Relaxed surfaces of ZrFe4P2 (P42/mnm)

Miller indices refer to the conventional cell with roughly a = 6.9 Å, c = 3.6 Å. A slab's termination, or an adsorbate's site, needn't be the most stable one. Unless it was free, the lattice is the bulk crystal's, which may come from another functional.

A (110) slab (24 Fe, 12 P and 6 Zr atoms, net moment 57.5 μB), relaxed in r2SCAN with the first 14 atoms held:
42
Lattice="3.6364 0 0 0 9.9415 0 0 0 28.6672" pbc="T T F"
Zr 0 0 12.471
P 1.818 2.098 12.471
Zr 1.818 4.971 12.471
P 1.818 7.844 12.471
Fe 0 2.833 13.716
Fe 0 7.108 13.716
Fe 1.818 1.245 14.608
P 0 4.971 14.569
Fe 1.818 8.696 14.608
P 0 0 15.344
Fe 1.818 3.726 15.304
Fe 1.818 6.216 15.304
Fe 0 2.137 16.196
Fe 0 7.804 16.196
P 1.818 2.897 7.338
P 1.818 7.044 7.338
Zr 0 4.971 7.671
Zr 1.818 0 7.774
Fe 0 2.109 8.602
Fe 0 7.832 8.602
Fe 1.818 3.705 9.596
Fe 1.818 6.237 9.596
P 0 0 9.661
Fe 1.818 1.26 10.342
Fe 1.818 8.682 10.342
P 0 4.971 10.363
Fe 0 2.822 11.207
Fe 0 7.12 11.207
Zr 1.818 0 17.413
P 1.818 2.877 17.457
Zr 0 4.971 17.485
P 1.818 7.065 17.457
Fe 0 2.13 18.658
Fe 0 7.811 18.658
P 0 0 19.615
Fe 1.818 3.739 19.624
Fe 1.818 6.203 19.624
Fe 1.818 1.296 20.184
Fe 1.818 8.646 20.184
P 0 4.971 20.437
Fe 0 2.707 21.03
Fe 0 7.235 21.03

A (211) slab (40 Fe, 20 P and 10 Zr atoms, net moment 96.8 μB), relaxed in r2SCAN:
70
Lattice="7.9146 0 0 -3.3415 9.547 0 0 0 26.1266" pbc="T T F"
P 3.947 1.924 7.53
Fe 1.807 9.514 7.538
P 0.729 7.552 7.947
P 0.134 1.422 7.973
Fe 2.916 7.298 8.037
Fe 1.95 2.78 8.159
Zr -1.127 9.35 8.425
Fe -0.358 3.674 8.469
Zr 4.491 4.379 8.536
Fe 1.443 5.384 8.486
Fe -0.917 6.15 8.515
Fe 5.934 1.791 8.847
P 5 7.086 8.81
Fe 3.948 9.147 9.153
Fe 3.56 1.914 9.888
Fe 1.574 9.142 9.894
P 2.359 3.942 10.082
P 6.298 3.462 10.413
Fe 0.082 7.303 10.435
Fe 0.274 4.82 10.559
Zr 0.596 1.778 10.711
Fe 5.854 5.749 10.654
Zr 2.99 6.577 10.779
Fe -2.382 8.226 10.863
P 2.843 0.002 10.999
Fe 4.264 3.909 11.365
P 3.426 9.198 11.409
Fe 5.542 1.612 11.505
Fe 1.896 4.061 12.33
Fe 3.141 1.823 12.392
P 0.806 6.117 12.367
P 4.751 5.737 12.726
Fe -1.263 7.005 12.78
Fe -1.761 9.529 12.967
Zr -1.055 3.968 13.063
Zr 1.231 8.742 13.063
Fe 4.224 7.954 13.159
Fe 7.068 0.931 13.347
P 1.053 2.199 13.4
Fe 2.664 6.113 13.735
P 4.999 1.819 13.76
Fe 3.909 3.875 13.797
Fe 0.262 6.324 14.622
P -0.963 8.286 14.718
Fe 1.541 4.027 14.762
P 2.962 7.934 15.128
Zr 2.814 1.359 15.347
Fe -3.07 9.257 15.264
Zr 5.208 6.159 15.416
Fe -0.049 2.187 15.473
Fe 5.531 3.116 15.567
Fe 5.722 0.633 15.692
P -0.494 4.474 15.713
P 3.445 3.994 16.045
Fe 2.245 6.022 16.239
Fe 0.889 8.341 16.233
Fe -1.485 8.337 16.974
P 0.805 0.85 17.317
Fe -0.129 6.145 17.279
Fe 6.721 1.786 17.611
Fe 4.362 2.552 17.641
Zr 1.314 3.557 17.59
Fe 6.163 4.262 17.657
Zr 3.59 8.133 17.702
Fe 3.854 5.156 17.968
Fe 2.889 0.638 18.09
P 5.076 0.384 18.18
P -2.244 6.514 18.154
P 1.857 6.012 18.597
Fe 0.656 7.969 18.589

A (221) slab (48 Fe, 24 P and 12 Zr atoms, net moment 116.5 μB), relaxed in r2SCAN with the first 30 atoms held:
84
Lattice="9.9415 0 0 4.9708 8.8092 0 0 0 26.9915" pbc="T T F"
P 4.971 1.818 11.284
Zr 9.942 6.004 11.604
P 9.942 1.381 11.924
Fe 8.696 3.297 12.342
Fe 11.187 3.297 12.342
Fe 2.137 0.9 12.628
Fe 7.804 0.9 12.628
Fe 7.108 5.302 12.632
Fe 12.775 5.302 12.632
Zr 4.971 7.505 12.63
P 7.844 7.505 12.63
P 12.039 7.505 12.63
Fe 3.726 2.904 12.917
Fe 6.216 2.904 12.917
P 4.971 4.821 13.336
Zr 4.971 0.197 13.656
P 9.942 4.383 13.976
Fe 8.696 6.299 14.394
Fe 11.187 6.299 14.394
P 2.873 1.698 14.682
P 7.069 1.698 14.682
Zr 9.942 1.698 14.682
Fe 7.804 3.902 14.68
Fe 12.079 3.902 14.68
Fe 7.108 8.304 14.684
Fe 12.775 8.304 14.684
Fe 3.726 5.907 14.969
Fe 6.216 5.907 14.969
P 4.971 7.823 15.388
Zr 4.971 3.2 15.708
Zr 9.942 0.01 7.837
P 4.971 4.245 7.808
P 2.005 1.69 8.279
P 7.936 1.69 8.279
Fe 3.696 6.163 8.323
Fe 6.246 6.163 8.323
Fe 2.834 3.805 8.542
Fe 7.107 3.805 8.542
Zr 4.971 1.701 8.636
Fe 7.711 8.313 8.578
Fe 12.172 8.313 8.578
P 9.942 7.853 8.682
Fe 8.664 5.959 8.928
Fe 11.219 5.959 8.928
Zr 9.942 3.069 9.613
P 4.971 7.256 9.952
Fe 1.276 0.396 10.285
Fe 8.666 0.396 10.285
Fe 2.83 2.291 10.504
Fe 7.111 2.291 10.504
Zr 4.971 4.509 10.619
P 7.838 4.54 10.581
P 12.045 4.54 10.581
Fe 7.078 6.734 10.62
Fe 12.806 6.734 10.62
Fe 8.737 8.632 10.772
Fe 11.147 8.632 10.772
P 9.942 7.451 15.985
Fe 3.748 0.593 16.581
Fe 6.194 0.593 16.581
Fe 2.098 2.482 16.689
Fe 7.844 2.482 16.689
P 2.862 4.676 16.728
P 7.08 4.676 16.728
Zr 9.942 4.719 16.694
Fe 7.811 6.91 16.741
Fe 12.072 6.91 16.741
Fe 1.264 0.038 17.065
Fe 8.677 0.038 17.065
P 9.942 1.936 17.441
Zr 4.971 6.165 17.7
Fe 3.728 3.309 18.366
Fe 6.214 3.309 18.366
Zr 9.942 7.557 18.648
P 4.971 1.407 18.66
Fe 2.738 0.951 18.753
Fe 7.203 0.951 18.753
Fe 7.802 5.445 18.766
Fe 12.081 5.445 18.766
Fe 8.63 3.194 18.868
Fe 11.253 3.194 18.868
P 7.053 7.555 18.907
P 12.83 7.555 18.907
P 9.942 5.035 19.509

A (201) slab (40 Fe, 20 P and 10 Zr atoms, net moment 97.2 μB), relaxed in r2SCAN:
70
Lattice="7.0297 0 0 0 10.1149 0 0 0 27.2847" pbc="T T F"
Fe 4.588 2.002 7.577
P 4.981 4.261 7.597
Fe 4.101 9.558 7.809
P 2.087 8.635 8.161
Zr 3.538 6.409 8.292
Fe 2.324 0.914 8.367
Fe 2.901 3.439 8.449
P 5.907 0.44 8.625
Fe 6.348 5.652 8.809
Fe 5.819 8.219 8.999
Zr 0.003 2.693 9.315
P 1.445 4.978 9.281
Fe 1.08 7.223 9.701
Fe 0.668 9.698 9.659
Fe 4.162 1.646 9.907
Fe 4.675 4.262 9.996
P 4.967 6.559 10.47
Zr 3.42 8.886 10.626
P 2.01 1.177 10.67
Fe 2.406 3.456 10.865
Fe 2.814 5.921 10.994
Fe 5.903 0.467 11.129
Fe 6.394 8.135 11.372
P 5.533 2.78 11.537
Zr 0.014 5.191 11.789
P 1.471 7.531 12.02
Fe 0.645 2.251 12.17
Fe 1.115 9.814 12.204
Fe 4.215 4.443 12.5
Fe 4.62 6.931 12.687
P 4.98 9.219 12.833
Zr 3.52 1.459 12.934
P 2.073 3.861 13.131
Fe 2.399 6.102 13.512
Fe 2.867 8.634 13.563
Fe 6.381 0.689 13.722
Fe 5.913 3.221 13.773
P 5.588 5.462 14.154
Zr 0.005 7.864 14.351
P 1.465 0.104 14.452
Fe 1.105 2.392 14.598
Fe 0.7 4.88 14.785
Fe 4.16 7.072 15.115
Fe 4.63 9.624 15.081
P 4.986 1.792 15.265
Zr 3.528 4.132 15.496
P 2.018 6.544 15.747
Fe 2.879 1.188 15.912
Fe 2.388 8.857 16.156
Fe 6.328 3.402 16.29
Fe 5.921 5.867 16.419
P 5.525 8.146 16.615
Zr 6.935 0.437 16.658
P 1.452 2.764 16.815
Fe 1.16 5.061 17.289
Fe 0.647 7.677 17.377
Fe 4.595 2.1 17.583
Fe 4.183 9.74 17.626
P 4.96 4.346 18.004
Zr 3.518 6.63 17.969
Fe 2.304 1.105 18.286
Fe 2.834 3.672 18.475
P 2.392 8.883 18.66
Fe 6.416 5.884 18.836
Fe 5.839 8.409 18.918
Zr 0.023 2.914 18.993
P 5.602 0.688 19.123
Fe 0.586 9.88 19.475
P 1.466 5.062 19.688
Fe 1.073 7.321 19.708
